Relaxed point defects in NbS2ICl (P-1)

Each is one defect in a periodic cell, named by the atoms that it adds and removes. Nearby atoms may have rearranged, and its site needn't be the most stable one. Unless it was free, the lattice is the bulk crystal's, which may come from another functional.

One interstitial H atom (Cl10HI10Nb10S20, charge +1), loosely relaxed in r2SCAN+rVV10:
51
Lattice="-7.0088 4.6293 6.7532 -9.0966 1.1156 -6.4528 -0.0675 -11.8727 -0.2946" pbc="T T T"
S -7.908 0.73 -5.223
I -8.75 -2.547 -4.959
Cl -8.095 -6.024 -4.771
S -8.738 -9.731 -4.307
Nb -5.855 -6.096 -3.373
Nb -12.321 -6.217 -3.273
Nb -9.789 -4.79 -3.297
Nb -9.047 -0.182 -3.197
Nb -6.532 1.194 -3.18
S -10.161 -7.112 -2.488
S -3.717 -7.037 -2.536
S -6.907 -1.139 -2.367
S -13.367 -1.2 -2.296
Cl -4.384 -10.744 -2.072
Cl -13.964 -4.898 -1.867
Cl -7.609 -4.863 -1.907
I -6.901 -8.335 -1.707
Cl -10.766 1.043 -1.724
I -10.101 -2.456 -1.567
I -3.631 -2.36 -1.586
S -10.915 -5.708 -1.272
S -4.485 -5.619 -1.333
I -13.233 3.468 -1.342
S -7.673 0.273 -1.158
S -14.123 0.215 -1.085
S -2.105 -6.456 1.108
S -8.535 -6.444 1.187
S -5.283 -0.443 1.305
I -2.92 -9.607 1.367
S -11.731 -0.542 1.362
I -6.129 -3.716 1.544
I -12.579 -3.797 1.613
I -9.314 2.176 1.745
Cl -5.411 -7.206 1.77
Cl -8.621 -1.31 1.93
Cl -2.174 -1.227 1.853
S -2.662 -4.747 2.055
Cl -11.82 4.588 2.103
S -9.306 -5.025 2.388
H -3.9 -5.129 2.489
S -6.034 0.966 2.528
S -12.49 0.871 2.574
Nb -9.674 -7.355 3.214
Nb -7.171 -5.961 3.224
Nb -6.412 -1.366 3.333
Nb -3.888 0.002 3.334
Nb -10.351 -0.075 3.4
S -7.458 3.577 4.332
Cl -8.134 -0.148 4.812
I -7.423 -3.638 4.983
S -8.29 -6.884 5.249

One interstitial H atom (Cl10HI10Nb10S20, charge -1), loosely relaxed in r2SCAN+rVV10:
51
Lattice="-7.0088 4.6293 6.7532 -9.0966 1.1156 -6.4528 -0.0675 -11.8727 -0.2946" pbc="T T T"
S -7.879 0.687 -5.205
I -8.895 -2.548 -5.062
Cl -8.071 -6.027 -4.824
S -8.73 -9.726 -4.344
H -6.389 -1.828 -3.852
Nb -5.813 -6.076 -3.455
Nb -12.297 -6.167 -3.301
Nb -9.782 -4.775 -3.338
Nb -8.987 -0.155 -3.134
Nb -6.564 1.181 -3.128
S -6.776 -1.282 -2.686
S -3.671 -7.002 -2.609
S -10.14 -7.117 -2.515
S -13.36 -1.201 -2.299
Cl -4.355 -10.76 -2.046
Cl -7.52 -4.781 -2.005
I -6.828 -8.209 -1.761
Cl -14.008 -4.927 -1.818
I -3.613 -2.357 -1.676
Cl -10.864 1.059 -1.721
I -10.024 -2.457 -1.529
S -4.446 -5.578 -1.423
S -10.873 -5.696 -1.294
I -13.279 3.479 -1.346
S -14.135 0.212 -1.095
S -7.845 0.601 -1.148
S -2.116 -6.354 1.111
S -8.507 -6.371 1.188
S -11.63 -0.632 1.253
S -5.28 -0.443 1.281
I -2.934 -9.607 1.377
I -6.091 -3.712 1.548
I -12.568 -3.817 1.599
Cl -5.421 -7.192 1.75
I -9.28 2.243 1.714
Cl -8.575 -1.284 1.875
Cl -2.177 -1.209 1.877
Cl -11.714 4.715 2.06
S -9.258 -4.972 2.422
S -2.846 -4.951 2.353
S -12.45 0.841 2.356
S -6.038 0.963 2.498
Nb -9.647 -7.309 3.203
Nb -7.127 -5.953 3.231
Nb -6.4 -1.369 3.307
Nb -10.321 -0.049 3.305
Nb -3.899 0.008 3.331
S -7.444 3.582 4.312
Cl -8.13 -0.135 4.756
I -7.426 -3.62 4.997
S -8.26 -6.891 5.25

One interstitial H atom (Cl10HI10Nb10S20, atomic moments summing to 0.8 μB), loosely relaxed in r2SCAN+rVV10:
51
Lattice="-7.0088 4.6293 6.7532 -9.0966 1.1156 -6.4528 -0.0675 -11.8727 -0.2946" pbc="T T T"
S -7.86 0.669 -5.153
I -8.877 -2.532 -5.039
Cl -8.067 -6.019 -4.823
S -8.727 -9.743 -4.311
H -6.392 -1.775 -3.851
Nb -5.824 -6.071 -3.448
Nb -12.293 -6.172 -3.305
Nb -9.782 -4.785 -3.336
Nb -9.058 -0.198 -3.129
Nb -6.469 1.219 -3.133
S -6.779 -1.235 -2.69
S -3.679 -7.004 -2.608
S -10.138 -7.12 -2.511
S -13.376 -1.199 -2.304
Cl -4.351 -10.726 -2.069
Cl -7.528 -4.797 -1.99
Cl -14.003 -4.931 -1.814
I -6.824 -8.244 -1.746
I -3.638 -2.342 -1.664
Cl -10.859 1.049 -1.71
I -10.039 -2.449 -1.539
S -4.451 -5.582 -1.418
S -10.876 -5.702 -1.292
I -13.272 3.471 -1.347
S -7.878 0.65 -1.205
S -14.147 0.217 -1.103
S -2.104 -6.359 1.107
S -8.493 -6.389 1.182
S -11.647 -0.625 1.261
S -5.278 -0.448 1.273
I -2.914 -9.625 1.374
I -6.088 -3.713 1.541
I -12.576 -3.821 1.596
Cl -5.41 -7.201 1.747
I -9.29 2.237 1.707
Cl -8.586 -1.278 1.861
Cl -2.165 -1.229 1.893
Cl -11.721 4.708 2.057
S -2.845 -4.957 2.344
S -9.244 -4.985 2.41
S -12.456 0.843 2.371
S -6.041 0.966 2.483
Nb -9.627 -7.325 3.196
Nb -7.115 -5.957 3.227
Nb -6.41 -1.367 3.298
Nb -10.327 -0.048 3.31
Nb -3.911 0.014 3.33
S -7.433 3.576 4.318
Cl -8.138 -0.125 4.751
I -7.427 -3.618 4.989
S -8.251 -6.89 5.249

One interstitial H atom (Cl10HI10Nb10S20, charge +1), relaxed in HSE06:
51
Lattice="-7.0088 4.6293 6.7532 -9.0966 1.1156 -6.4528 -0.0675 -11.8727 -0.2946" pbc="T T T"
S -7.898 0.716 -5.201
I -8.744 -2.547 -4.932
Cl -8.098 -6.006 -4.755
S -8.73 -9.753 -4.3
Nb -5.851 -6.095 -3.372
Nb -12.317 -6.206 -3.275
Nb -9.8 -4.785 -3.3
Nb -9.04 -0.184 -3.198
Nb -6.537 1.19 -3.18
S -10.17 -7.088 -2.493
S -3.725 -7.016 -2.541
S -6.914 -1.119 -2.372
S -13.374 -1.182 -2.304
Cl -4.388 -10.764 -2.087
Cl -13.967 -4.914 -1.88
Cl -7.623 -4.887 -1.922
I -6.889 -8.339 -1.744
Cl -10.772 1.022 -1.741
I -10.092 -2.458 -1.581
I -3.618 -2.364 -1.622
S -4.495 -5.606 -1.354
I -13.207 3.465 -1.372
S -10.928 -5.692 -1.297
S -7.681 0.286 -1.18
S -14.131 0.225 -1.109
S -2.104 -6.454 1.131
S -8.528 -6.459 1.208
S -5.276 -0.456 1.326
I -2.927 -9.602 1.403
S -11.725 -0.555 1.385
I -6.137 -3.718 1.584
I -12.591 -3.797 1.651
Cl -5.406 -7.192 1.785
I -9.324 2.176 1.776
Cl -8.616 -1.293 1.947
Cl -2.166 -1.207 1.866
S -2.651 -4.74 2.043
Cl -11.813 4.604 2.119
S -9.299 -5.048 2.393
H -3.905 -5.131 2.492
S -6.026 0.945 2.534
S -12.485 0.849 2.583
Nb -9.666 -7.355 3.213
Nb -7.176 -5.964 3.223
Nb -6.406 -1.366 3.331
Nb -3.893 -0.002 3.332
Nb -10.358 -0.078 3.4
S -7.465 3.597 4.326
Cl -8.139 -0.169 4.795
I -7.419 -3.638 4.953
S -8.297 -6.871 5.228

One interstitial H atom (Cl10HI10Nb10S20, atomic moments summing to 0.8 μB), relaxed in HSE06:
51
Lattice="-7.0088 4.6293 6.7532 -9.0966 1.1156 -6.4528 -0.0675 -11.8727 -0.2946" pbc="T T T"
S -7.852 0.665 -5.132
I -8.885 -2.524 -4.986
Cl -8.063 -6.001 -4.804
S -8.718 -9.758 -4.305
H -6.411 -1.742 -3.885
Nb -5.817 -6.069 -3.442
Nb -12.287 -6.171 -3.306
Nb -9.787 -4.789 -3.33
Nb -9.048 -0.194 -3.134
Nb -6.478 1.22 -3.132
S -6.784 -1.215 -2.693
S -3.684 -6.985 -2.613
S -10.147 -7.101 -2.513
S -13.381 -1.181 -2.315
Cl -4.359 -10.742 -2.083
Cl -7.535 -4.817 -1.998
I -6.824 -8.25 -1.775
Cl -14.009 -4.95 -1.833
I -3.628 -2.347 -1.699
Cl -10.862 1.023 -1.725
I -10.037 -2.457 -1.565
S -4.455 -5.571 -1.437
I -13.261 3.466 -1.385
S -10.889 -5.693 -1.311
S -7.886 0.662 -1.227
S -14.154 0.226 -1.129
S -2.092 -6.371 1.131
S -8.487 -6.406 1.202
S -11.642 -0.631 1.289
S -5.266 -0.463 1.293
I -2.924 -9.621 1.402
I -12.58 -3.818 1.644
I -6.104 -3.713 1.577
I -9.294 2.234 1.73
Cl -5.403 -7.183 1.761
Cl -8.582 -1.26 1.877
Cl -2.152 -1.214 1.908
Cl -11.719 4.726 2.077
S -9.239 -5.008 2.412
S -2.836 -4.978 2.351
S -12.448 0.825 2.39
S -6.03 0.943 2.485
Nb -9.623 -7.324 3.195
Nb -7.121 -5.96 3.223
Nb -6.403 -1.365 3.295
Nb -10.33 -0.051 3.312
Nb -3.913 0.009 3.326
S -7.441 3.597 4.31
Cl -8.142 -0.145 4.734
I -7.412 -3.619 4.95
S -8.26 -6.876 5.223

One interstitial H atom (Cl10HI10Nb10S20, charge -1), relaxed in HSE06:
51
Lattice="-7.0088 4.6293 6.7532 -9.0966 1.1156 -6.4528 -0.0675 -11.8727 -0.2946" pbc="T T T"
S -7.869 0.68 -5.178
I -8.906 -2.549 -5.012
Cl -8.065 -6.01 -4.806
S -8.724 -9.746 -4.329
H -6.407 -1.799 -3.88
Nb -5.806 -6.073 -3.451
Nb -12.29 -6.164 -3.303
Nb -9.789 -4.78 -3.334
Nb -8.982 -0.154 -3.136
Nb -6.568 1.186 -3.124
S -6.777 -1.262 -2.692
S -3.678 -6.984 -2.614
S -10.148 -7.098 -2.518
S -13.369 -1.181 -2.312
Cl -4.354 -10.785 -2.056
Cl -7.527 -4.801 -2.017
I -6.821 -8.213 -1.779
Cl -14.013 -4.943 -1.835
I -3.611 -2.362 -1.697
Cl -10.877 1.038 -1.734
I -10.016 -2.468 -1.556
S -4.451 -5.567 -1.443
I -13.269 3.474 -1.382
S -10.884 -5.688 -1.313
S -7.859 0.622 -1.174
S -14.143 0.223 -1.123
S -2.103 -6.364 1.132
S -8.501 -6.389 1.209
S -11.627 -0.639 1.28
S -5.269 -0.457 1.298
I -2.942 -9.604 1.4
I -12.58 -3.813 1.642
I -6.109 -3.711 1.583
I -9.285 2.24 1.724
Cl -5.413 -7.172 1.763
Cl -8.572 -1.266 1.889
Cl -2.172 -1.187 1.888
Cl -11.705 4.73 2.08
S -9.251 -4.997 2.427
S -2.838 -4.97 2.357
S -12.441 0.822 2.37
S -6.03 0.942 2.497
Nb -9.639 -7.314 3.202
Nb -7.131 -5.956 3.228
Nb -6.395 -1.365 3.302
Nb -10.324 -0.051 3.307
Nb -3.905 0.005 3.326
S -7.449 3.601 4.304
Cl -8.134 -0.152 4.74
I -7.401 -3.619 4.962
S -8.264 -6.879 5.227

Zr in place of one Nb atom (Cl10I10Nb9S20Zr, charge +1), loosely relaxed in r2SCAN+rVV10:
50
Lattice="-7.0088 4.6293 6.7532 -9.0966 1.1156 -6.4528 -0.0675 -11.8727 -0.2946" pbc="T T T"
S -7.921 0.66 -5.169
I -8.803 -2.554 -5
Cl -8.052 -6.007 -4.79
S -8.781 -9.829 -4.181
Zr -6.36 -10.552 -3.49
Nb -5.85 -6.02 -3.379
Nb -12.286 -6.2 -3.317
Nb -9.785 -4.817 -3.329
Nb -9.204 -0.291 -3.211
S -3.707 -6.98 -2.564
S -10.131 -7.143 -2.501
S -6.94 -1.111 -2.539
S -13.405 -1.215 -2.314
Cl -4.281 -10.721 -2.049
Cl -7.586 -4.797 -1.917
Cl -13.984 -4.934 -1.834
I -6.829 -8.259 -1.678
Cl -10.813 1 -1.71
I -10.132 -2.437 -1.593
I -3.615 -2.308 -1.612
S -4.46 -5.563 -1.352
S -10.895 -5.734 -1.29
I -13.246 3.442 -1.34
S -7.71 0.278 -1.25
S -14.159 0.2 -1.102
S -2.065 -6.417 1.096
S -8.47 -6.423 1.162
S -11.741 -0.471 1.344
S -5.302 -0.454 1.284
I -2.912 -9.67 1.371
I -6.09 -3.709 1.539
I -12.563 -3.73 1.556
Cl -5.384 -7.213 1.728
I -9.269 2.181 1.692
Cl -8.643 -1.308 1.892
Cl -2.194 -1.295 1.867
Cl -11.688 4.63 2.041
S -2.839 -4.998 2.291
S -9.225 -5.019 2.387
S -6.057 0.964 2.493
S -12.484 0.944 2.564
Nb -9.586 -7.36 3.181
Nb -7.088 -5.974 3.205
Nb -6.439 -1.373 3.306
Nb -3.935 0.007 3.334
Nb -10.341 -0.028 3.369
S -7.389 3.553 4.295
Cl -8.143 -0.129 4.777
I -7.444 -3.639 4.976
S -8.203 -6.913 5.227

Zr in place of one Nb atom (Cl10I10Nb9S20Zr, atomic moments summing to 0.8 μB), loosely relaxed in r2SCAN+rVV10:
50
Lattice="-7.0088 4.6293 6.7532 -9.0966 1.1156 -6.4528 -0.0675 -11.8727 -0.2946" pbc="T T T"
S -7.913 0.689 -5.224
I -8.786 -2.542 -4.986
Cl -8.049 -5.996 -4.782
S -8.758 -9.759 -4.293
Zr -6.46 -10.608 -3.488
Nb -5.841 -6.021 -3.372
Nb -12.288 -6.166 -3.316
Nb -9.783 -4.783 -3.317
Nb -9.135 -0.237 -3.223
S -10.139 -7.119 -2.508
S -3.705 -6.973 -2.548
S -6.925 -1.137 -2.429
S -13.379 -1.198 -2.324
Cl -4.281 -10.692 -2.071
Cl -7.577 -4.793 -1.914
Cl -13.992 -4.913 -1.836
I -6.852 -8.251 -1.692
Cl -10.797 1.042 -1.74
I -10.105 -2.435 -1.563
I -3.597 -2.303 -1.595
I -13.252 3.465 -1.356
S -10.894 -5.712 -1.287
S -4.458 -5.554 -1.339
S -7.711 0.278 -1.199
S -14.13 0.214 -1.107
S -2.068 -6.375 1.103
S -8.474 -6.413 1.157
S -5.303 -0.425 1.282
I -2.945 -9.618 1.366
S -11.736 -0.456 1.356
I -6.097 -3.69 1.533
I -12.54 -3.719 1.574
Cl -5.392 -7.181 1.729
I -9.267 2.189 1.698
Cl -2.201 -1.235 1.83
Cl -8.637 -1.296 1.914
Cl -11.707 4.613 2.052
S -2.829 -4.958 2.308
S -9.241 -5.006 2.371
S -6.048 0.979 2.511
S -12.477 0.952 2.584
Nb -9.604 -7.337 3.18
Nb -7.103 -5.953 3.202
Nb -6.42 -1.359 3.31
Nb -3.91 0.018 3.318
Nb -10.335 -0.018 3.384
S -7.4 3.578 4.291
Cl -8.127 -0.123 4.791
I -7.433 -3.618 4.977
S -8.221 -6.893 5.223

Zr in place of one Nb atom (Cl20I20Nb19S40Zr, charge -1), relaxed in r2SCAN+rVV10:
100
Lattice="-6.5232 -11.9493 -0.2333 2.0877 3.5137 13.2061 -12.2907 7.0136 -6.2749" pbc="T T T"
S -17.667 -5.341 -5.321
S -14.379 0.701 -5.163
I -15.175 -2.513 -4.977
I -11.97 3.363 -4.817
Nb -12.272 -6.14 -3.325
Zr -16.218 -4.841 -3.249
Nb -9.039 -0.158 -3.208
Nb -15.496 -0.23 -3.137
Nb -12.984 1.14 -3.132
Nb -12.252 5.704 -3.029
S -10.128 -7.101 -2.523
S -6.901 -1.114 -2.388
S -13.36 -1.199 -2.329
S -10.125 4.725 -2.167
Cl -7.545 -4.832 -1.913
Cl -13.928 -4.903 -1.826
Cl -4.295 1.134 -1.801
Cl -10.754 1.055 -1.735
I -10.063 -2.427 -1.533
I -16.526 -2.421 -1.417
I -6.783 3.552 -1.414
S -10.871 -5.698 -1.292
I -13.283 3.449 -1.326
S -7.652 0.302 -1.173
S -14.101 0.215 -1.107
S -10.895 6.152 -0.958
S -8.529 -6.41 1.165
S -11.729 -0.514 1.346
S -5.293 -0.426 1.277
I -6.122 -3.689 1.517
S -8.467 5.465 1.455
I -12.571 -3.769 1.584
I -2.891 2.298 1.627
Cl -5.43 -7.171 1.733
I -9.313 2.202 1.694
Cl -2.213 -1.191 1.817
Cl -8.628 -1.285 1.908
Cl -15.067 -1.367 1.978
Cl -5.365 4.705 2.022
Cl -11.812 4.6 2.098
S -6.138 -10.923 2.16
S -2.829 -4.904 2.339
S -9.283 -4.996 2.38
S -6.036 0.981 2.506
S -12.48 0.9 2.561
S -9.22 6.876 2.671
Nb -9.661 -7.331 3.189
Nb -7.144 -5.951 3.201
Nb -6.404 -1.357 3.306
Nb -3.891 0.02 3.306
Nb -12.854 -1.433 3.375
Nb -10.341 -0.051 3.38
Nb -9.592 4.541 3.483
Nb -7.081 5.927 3.493
S -7.518 -8.291 3.998
S -4.265 -2.311 4.125
S -10.716 -2.382 4.195
S -7.451 3.592 4.299
S -13.898 3.508 4.375
S -10.644 9.481 4.489
Cl -4.936 -5.983 4.599
Cl -11.379 -6.091 4.66
Cl -1.705 -0.053 4.707
Cl -14.57 -0.206 4.844
Cl -8.122 -0.123 4.78
I -7.438 -3.608 4.99
Cl -11.307 5.773 4.957
I -13.886 -3.691 5.052
I -4.175 2.373 5.1
S -8.27 -6.883 5.222
I -10.616 2.289 5.161
S -5.016 -0.895 5.339
S -11.468 -0.968 5.411
S -8.207 5 5.52
S -5.877 -7.603 7.675
S -9.054 -1.714 7.85
S -2.615 -1.637 7.794
I -3.466 -4.894 8.042
S -5.823 4.281 7.976
I -9.888 -4.993 8.1
I -0.204 1.081 8.147
I -6.649 1.013 8.209
Cl -5.953 -2.474 8.415
Cl -12.342 -2.591 8.466
Cl -2.714 3.483 8.538
Cl -9.165 3.407 8.6
S -6.632 -6.197 8.9
S -3.369 -0.223 9.009
S -9.814 -0.298 9.058
S -6.572 5.695 9.195
Nb -4.496 -7.15 9.717
Nb -3.744 -2.554 9.824
Nb -1.232 -1.174 9.832
Nb -7.676 -1.246 9.887
Nb -0.488 3.419 9.933
Nb -4.431 4.732 10.008
I -4.771 -4.811 11.507
I -1.521 1.166 11.615
S -2.362 -2.091 11.861
S 0.889 3.882 11.973
